Relaxed structures: Fm-3m KF(100) on Immm Rb2PtS2(001)

2 cells of KF(100) on 1 of Rb2PtS2(001), with [011] along [100]; the film is strained by −2.4% and −2.7% in the plane and +1.1% along its normal. The learned potential PET-MAD placed the film on the substrate, for up to three pairs of terminations. DFT then relaxed up to 6 Å on each side of the interface, with the rest of the substrate held and the rest of the film rigid, and the same atoms of each slab alone.

The interface (14 F, 14 K, 5 Pt, 10 Rb and 10 S atoms), relaxed in r2SCAN+rVV10:
53
Lattice="3.6415 0 0 0 7.2623 0 0 0 56" pbc="T T F"
Rb 1.82 3.635 7.296
Pt 1.814 0.001 8.958
S 3.637 1.522 8.957
S 3.634 5.741 8.957
Rb 1.814 3.631 10.914
Rb 0.001 7.261 11.992
S 1.821 2.104 13.892
Pt 0 3.631 13.892
S 1.821 5.158 13.892
Rb 0 0 15.77
Rb 1.821 3.631 16.91
Pt 1.821 0 18.788
S 0 1.527 18.788
S 0 5.736 18.788
Rb 1.821 3.631 20.665
Rb 0 0 21.806
S 1.821 2.104 23.684
Pt 0 3.631 23.684
S 1.821 5.158 23.684
Rb 0 7.26 25.581
Rb 1.82 3.629 26.669
S 3.641 1.513 28.609
S 3.641 5.74 28.611
Pt 1.82 7.258 28.613
Rb 1.821 3.624 30.243
K 0.002 7.25 31.784
F 1.822 1.893 32.519
F 1.822 5.343 32.52
K 0.002 3.617 32.994
K 1.82 1.733 35.319
K 1.82 5.495 35.32
F 3.64 3.614 35.441
F 3.641 7.245 35.387
F 1.819 1.798 38.025
K 3.64 3.614 38.025
F 1.819 5.429 38.025
K 3.64 7.245 38.025
K 1.819 1.798 40.692
F 3.64 3.614 40.692
K 1.819 5.429 40.692
F 3.64 7.245 40.692
F 1.819 1.798 43.36
K 3.64 3.614 43.36
F 1.819 5.429 43.36
K 3.64 7.245 43.36
K 1.828 1.805 46.029
F 0.005 3.62 46.038
K 1.828 5.436 46.029
F 0.005 7.252 46.038
F 1.82 1.797 48.679
K 3.641 3.613 48.702
F 1.82 5.428 48.679
K 3.641 7.245 48.702

The strained slab of Fm-3m KF(100) alone (14 F and 14 K atoms), relaxed in r2SCAN+rVV10:
28
Lattice="3.6415 0 0 0 7.2623 0 0 0 30.24" pbc="T T F"
F 1.817 1.799 7.134
K 3.637 3.614 7.114
F 1.817 5.427 7.134
K 3.637 7.244 7.107
K 1.816 1.797 9.789
F 3.636 3.614 9.777
K 1.817 5.427 9.787
F 3.636 7.245 9.775
F 1.817 1.795 12.456
K 3.638 3.61 12.456
F 1.817 5.426 12.456
K 3.638 7.242 12.456
K 1.817 1.795 15.123
F 3.638 3.61 15.123
K 1.817 5.426 15.123
F 3.638 7.242 15.123
F 1.817 1.795 17.791
K 3.638 3.61 17.791
F 1.817 5.426 17.791
K 3.638 7.242 17.791
K 1.826 1.802 20.46
F 0.003 3.617 20.468
K 1.826 5.433 20.46
F 0.003 7.248 20.468
F 1.817 1.794 23.109
K 3.638 3.61 23.133
F 1.817 5.425 23.109
K 3.638 7.241 23.133
